Relaxed structures from a DFT study of HBr adsorbed on chlorinated monoclinic HfO2(-111), with 2.3 terminal Cl and 6.9 bridging Cl per nm²

They can include metastable forms and reference structures, such as a clean host or a free molecule. Learned potentials proposed many of the starting structures, and made any amorphous part.

A slab (BrCl24HHf36O60), relaxed in r2SCAN+rVV10 with the first 42 atoms held:
122
Lattice="11.8704 0 0 -4.9449 11.0328 0 0 0 28" pbc="T T F"
Cl 4.511 2.11 5
Cl -1.092 5.788 5.001
Cl 5.171 9.465 5
Cl -0.351 2.509 5.469
Cl 5.913 6.187 5.468
Cl 0.31 9.863 5.469
Cl 7.944 3.608 5.684
Cl 2.34 7.286 5.684
Cl -3.265 10.963 5.684
Cl 7.888 0.628 5.99
Cl 2.283 4.305 5.99
Cl -3.322 7.982 5.99
O 10.39 0.469 7.192
Hf 9.594 2.335 7.177
O 4.785 4.146 7.191
Hf 3.989 6.012 7.177
O -0.821 7.824 7.192
Hf -1.616 9.69 7.177
Hf 3.752 2.41 7.281
Hf -1.853 6.087 7.281
Hf 4.412 9.765 7.281
O 4.139 0.48 7.472
O -1.466 4.158 7.473
O 4.799 7.835 7.473
Hf 6.124 0.074 7.667
Hf 0.519 3.752 7.667
Hf 6.784 7.429 7.666
O 1.78 2.051 7.759
O 8.045 5.729 7.76
O 2.44 9.406 7.759
Hf 0.452 0.42 7.875
Hf 6.717 4.098 7.874
Hf 1.112 7.775 7.874
O 5.896 2.092 8.122
O 0.29 5.77 8.122
O 6.556 9.447 8.122
O -0.585 2.196 8.509
O 5.681 5.873 8.509
O 0.076 9.551 8.509
O 8.383 2.891 8.671
O 2.777 6.569 8.671
O -2.828 10.246 8.671
O 3.759 2.922 9.388
O -1.846 6.598 9.389
O 4.421 10.276 9.389
O 6.624 0.19 9.747
O 1.018 3.868 9.748
O 7.284 7.545 9.747
O 0.229 0.289 9.986
O 6.495 3.967 9.985
O 0.89 7.644 9.985
Hf 5.437 2.034 10.284
Hf -0.167 5.71 10.284
Hf 6.101 9.385 10.281
O 4.192 0.409 10.45
O -1.413 4.086 10.453
O 4.853 7.765 10.452
Hf -0.273 2.315 10.623
Hf 5.993 5.992 10.623
Hf 0.387 9.67 10.622
Hf 8.528 3.477 10.668
Hf 2.923 7.154 10.667
Hf -2.683 10.833 10.667
O 9.672 1.689 10.831
O 4.067 5.37 10.827
O -1.538 9.047 10.826
Hf 8.425 0.062 10.978
Hf 2.824 3.74 10.982
Hf -2.78 7.416 10.983
O 1.754 1.821 11.296
O 8.021 5.496 11.297
O 2.415 9.175 11.294
O 7.237 1.909 11.516
O 1.634 5.586 11.518
O -3.972 9.263 11.516
O 4.497 2.845 11.883
O -1.108 6.522 11.883
O 5.157 10.197 11.885
O -0.125 2.901 12.645
O 6.142 6.581 12.642
O 0.539 10.26 12.641
O -2.364 10.942 12.748
O 8.846 3.581 12.752
O 3.239 7.265 12.751
O 7.977 0.001 13.142
O 2.369 3.678 13.147
O -3.235 7.355 13.146
Hf 1.549 1.677 13.413
Hf 7.813 5.355 13.414
Hf 2.205 9.032 13.411
O 0.208 0.059 13.499
O 6.473 3.736 13.508
O 0.869 7.411 13.509
Hf 7.731 2.023 13.57
Hf 2.127 5.7 13.574
Hf -3.475 9.377 13.572
O 9.714 1.618 13.824
O 4.112 5.301 13.805
O -1.489 8.977 13.798
Hf 4.5 3.371 13.993
Hf -1.105 7.046 13.994
Hf 5.163 10.719 13.97
O 3.467 1.629 14.111
Hf -1.353 3.441 14.141
O -2.139 5.304 14.11
Hf 4.911 7.122 14.136
O 4.118 8.986 14.12
Hf -0.693 10.799 14.136
Cl 5.987 1.466 15.267
Cl 0.38 5.142 15.27
Cl 6.638 8.831 15.253
Cl 0.31 2.16 15.61
Cl 6.58 5.854 15.605
Cl 0.972 9.521 15.605
Cl 8.586 3.266 15.811
Cl 2.987 6.934 15.811
Cl -2.622 10.612 15.799
Cl 3.78 3.666 16.284
Cl -1.834 7.348 16.28
Cl 4.416 11.02 16.293
H 5.914 10.313 17.945
Br 6.928 9.727 18.77

A slab (BrCl24HHf36O60), relaxed in r2SCAN+rVV10 with the first 42 atoms held:
122
Lattice="11.8704 0 0 -4.9449 11.0328 0 0 0 28" pbc="T T F"
Cl 4.511 2.11 5
Cl -1.092 5.788 5.001
Cl 5.171 9.465 5
Cl -0.351 2.509 5.469
Cl 5.913 6.187 5.468
Cl 0.31 9.863 5.469
Cl 7.944 3.608 5.684
Cl 2.34 7.286 5.684
Cl -3.265 10.963 5.684
Cl 7.888 0.628 5.99
Cl 2.283 4.305 5.99
Cl -3.322 7.982 5.99
O 10.39 0.469 7.192
Hf 9.594 2.335 7.177
O 4.785 4.146 7.191
Hf 3.989 6.012 7.177
O -0.821 7.824 7.192
Hf -1.616 9.69 7.177
Hf 3.752 2.41 7.281
Hf -1.853 6.087 7.281
Hf 4.412 9.765 7.281
O 4.139 0.48 7.472
O -1.466 4.158 7.473
O 4.799 7.835 7.473
Hf 6.124 0.074 7.667
Hf 0.519 3.752 7.667
Hf 6.784 7.429 7.666
O 1.78 2.051 7.759
O 8.045 5.729 7.76
O 2.44 9.406 7.759
Hf 0.452 0.42 7.875
Hf 6.717 4.098 7.874
Hf 1.112 7.775 7.874
O 5.896 2.092 8.122
O 0.29 5.77 8.122
O 6.556 9.447 8.122
O -0.585 2.196 8.509
O 5.681 5.873 8.509
O 0.076 9.551 8.509
O 8.383 2.891 8.671
O 2.777 6.569 8.671
O -2.828 10.246 8.671
O 3.76 2.921 9.389
O -1.846 6.599 9.389
O 4.42 10.276 9.387
O 6.624 0.19 9.748
O 1.02 3.868 9.748
O 7.283 7.545 9.747
O 0.229 0.289 9.985
O 6.495 3.967 9.985
O 0.89 7.644 9.986
Hf 5.439 2.032 10.283
Hf -0.167 5.71 10.284
Hf 6.099 9.387 10.283
O -1.413 4.087 10.45
O 4.192 0.409 10.45
O 4.851 7.764 10.451
Hf -0.273 2.315 10.623
Hf 5.992 5.993 10.623
Hf 0.387 9.671 10.624
Hf 8.528 3.478 10.666
Hf 2.922 7.154 10.667
Hf -2.683 10.832 10.667
O 9.672 1.692 10.829
O 4.067 5.368 10.83
O -1.538 9.047 10.829
Hf 8.43 0.061 10.98
Hf 2.823 3.738 10.982
Hf -2.781 7.417 10.981
O 1.755 1.82 11.296
O 8.02 5.498 11.295
O 2.414 9.174 11.296
O 7.239 1.91 11.514
O 1.632 5.585 11.518
O -3.971 9.264 11.514
O 4.496 2.84 11.885
O -1.108 6.521 11.885
O 5.156 10.196 11.882
O -0.122 2.906 12.643
O 6.141 6.583 12.642
O 0.534 10.26 12.645
O 8.848 3.589 12.749
O 3.239 7.261 12.751
O -2.364 10.942 12.75
O 7.976 0.001 13.142
O 2.372 3.677 13.147
O -3.235 7.357 13.146
Hf 1.546 1.676 13.414
Hf 7.813 5.357 13.412
Hf 2.206 9.033 13.412
O 0.204 0.059 13.501
O 6.474 3.74 13.502
O 0.868 7.413 13.51
Hf 7.733 2.024 13.565
Hf 2.127 5.699 13.571
Hf -3.48 9.379 13.571
O 9.717 1.623 13.807
O 4.111 5.298 13.815
O -1.494 8.977 13.809
Hf 4.502 3.366 13.989
Hf -1.105 7.048 13.992
Hf 5.158 10.725 13.989
O 3.46 1.629 14.126
Hf -1.354 3.444 14.137
O -2.142 5.308 14.119
Hf 4.911 7.121 14.136
O 4.121 8.983 14.112
Hf -0.695 10.798 14.143
Cl 5.99 1.468 15.248
Cl 0.382 5.143 15.267
Cl 6.639 8.82 15.262
Cl 0.311 2.166 15.608
Cl 6.58 5.845 15.606
Cl 0.976 9.527 15.609
Cl 8.589 3.258 15.809
Cl 2.985 6.937 15.813
Cl -2.645 10.605 15.793
Cl 3.796 3.667 16.296
Cl -1.812 7.346 16.294
Cl 4.438 11.019 16.285
Br 4.503 0.929 18.493
H -0.12 10.713 19.09
